Relaxed crystal structures

Mg2GeO4 (Imma), relaxed in r2SCAN:
{"group": "Imma", "cell": {"a": 5.891, "b": 5.871, "c": 8.355}, "sites": [["Ge", "4a", 0, 0, 0], ["Mg", "4d", 0.25, 0.25, 0.75], ["Mg", "4e", 0, 0.25, 0.3604], ["O", "8h", 0, 0.9859, 0.2208], ["O", "8i", 0.2221, 0.25, 0.9994]]}

Mg2SnO4 (Cmmm), relaxed in r2SCAN:
{"group": "Cmmm", "cell": {"a": 6.025, "b": 8.742, "c": 3.087}, "sites": [["Sn", "2a", 0, 0, 0], ["Mg", "4f", 0.25, 0.25, 0.5], ["O", "4h", 0.2272, 0, 0.5], ["O", "4i", 0, 0.2343, 0]]}
